Relaxed structures from a DFT study of the aqueous half-reaction [Mn(NH3)4(H2O)2]³⁺ + e⁻ ⇌ [Mn(NH3)4(H2O)2]²⁺

They can include metastable forms and fragments. Learned potentials proposed many of the starting structures.

A dissolved species (16 H, 1 Mn, 4 N and 2 O atoms, charge +3, quintet), relaxed in B3LYP-D4 in a continuum of water:
23
pbc="F F F"
Mn -0.004 0.007 -0.02
N -0.496 1.821 0.785
H -1.063 1.736 1.636
H 0.352 2.342 1.035
H -1.032 2.405 0.132
N 0.207 0.883 -1.855
H 0.871 0.381 -2.455
H -0.693 0.904 -2.348
H 0.542 1.851 -1.791
N 0.349 -1.822 -0.866
H 1.358 -1.985 -0.954
H -0.038 -2.596 -0.314
H -0.056 -1.9 -1.806
N -0.072 -0.843 1.838
H -1.028 -1.143 2.064
H 0.532 -1.669 1.913
H 0.224 -0.193 2.575
O 2.156 0.346 0.313
O -2.182 -0.34 -0.393
H 2.772 0.778 -0.299
H 2.659 0.131 1.114
H -2.52 -1.25 -0.429
H -2.837 0.157 0.125

A dissolved species (16 H, 1 Mn, 4 N and 2 O atoms, charge +3, quintet), relaxed in B3LYP-D4 in a continuum of water:
23
pbc="F F F"
Mn -0.004 0.018 -0.011
N 1.526 -1.217 -0.578
H 1.419 -2.167 -0.204
H 1.588 -1.308 -1.598
H 2.43 -0.861 -0.246
N -0.239 -1.019 1.735
H 0.6 -1.542 2.01
H -1.006 -1.697 1.655
H -0.467 -0.396 2.519
N 0.269 1.166 -1.682
H 1.23 1.126 -2.038
H -0.347 0.852 -2.442
H 0.059 2.156 -1.51
N -1.622 1.162 0.488
H -1.333 1.965 1.058
H -2.319 0.638 1.028
H -2.108 1.534 -0.336
O 1.381 1.399 1.077
O -1.328 -1.365 -1.162
H 2.068 1.864 0.571
H 1.826 1.08 1.88
H -1.38 -2.289 -0.864
H -2.243 -1.099 -1.35

A dissolved species (16 H, 1 Mn, 4 N and 2 O atoms, charge +3, quintet), relaxed in B3LYP-D4 in a continuum of water:
23
pbc="F F F"
Mn -0.008 -0.001 0.03
N -1.048 -1.437 1.05
H -1.599 -1.044 1.822
H -1.704 -1.955 0.456
H -0.401 -2.122 1.456
N 0.328 0.968 1.799
H 1.147 1.585 1.769
H 0.481 0.313 2.574
H -0.481 1.55 2.046
N 0.94 1.493 -0.995
H 0.885 2.399 -0.517
H 1.936 1.271 -1.114
H 0.545 1.63 -1.932
N -0.251 -1.042 -1.714
H -1.128 -0.771 -2.173
H -0.288 -2.057 -1.562
H 0.508 -0.873 -2.383
O 1.899 -1.117 0.382
O -1.937 1.1 -0.233
H 2.304 -1.615 -0.348
H 2.633 -0.647 0.811
H -2.004 1.786 -0.917
H -2.757 0.583 -0.306

A dissolved species with 12 outer waters (40 H, 1 Mn, 4 N and 14 O atoms, charge +3, quintet), relaxed in B3LYP-D4 in a continuum of water:
59
pbc="F F F"
Mn 0.226 0.115 0.876
N 1.984 -0.862 0.508
H 1.976 -1.795 0.945
H 2.149 -0.992 -0.502
H 2.78 -0.343 0.891
N 0.134 -0.772 2.722
H 0.52 -1.727 2.673
H -0.824 -0.85 3.072
H 0.679 -0.24 3.416
N 0.481 1.13 -0.872
H 1.454 1.454 -0.941
H 0.276 0.553 -1.697
H -0.121 1.964 -0.943
N -1.546 1.058 1.273
H -1.422 1.759 2.009
H -2.277 0.395 1.585
H -1.923 1.55 0.459
O 1.348 1.908 1.763
O -0.858 -1.579 0.04
H 2.159 2.076 1.222
H 1.638 1.751 2.694
H -0.387 -2.259 -0.501
H -1.745 -1.432 -0.376
O -0.317 4.097 1.337
H 0.33 3.377 1.525
H 0.2 4.916 1.344
O -2.567 1.146 -2.408
H -1.766 0.749 -2.812
H -2.241 1.91 -1.89
O -3.304 -0.998 -0.946
H -3.11 -0.179 -1.478
H -3.713 -1.626 -1.559
O -1.437 -2.73 -3.433
H -1.332 -3.238 -4.252
H -0.803 -3.133 -2.797
O 0.46 -3.352 -1.527
H 1.208 -2.793 -1.851
H 0.848 -4.173 -1.187
O 2.105 -1.389 -2.432
H 1.37 -0.947 -2.915
H 2.811 -1.524 -3.082
O -0.285 -0.268 -3.438
H -0.156 0.054 -4.343
H -0.738 -1.148 -3.527
O 1.444 -3.343 2.038
H 2.049 -3.833 2.616
H 0.87 -4.019 1.645
O -1.475 3.414 -1.044
H -1.081 3.747 -0.197
H -1.261 4.085 -1.709
O 3.268 2.19 -0.137
H 3.627 3.073 -0.317
H 4.045 1.61 -0.085
O 1.872 1.15 4.319
H 2.783 0.916 4.557
H 1.562 1.721 5.04
O -3.695 -0.881 1.785
H -4.544 -0.49 2.039
H -3.727 -0.951 0.804
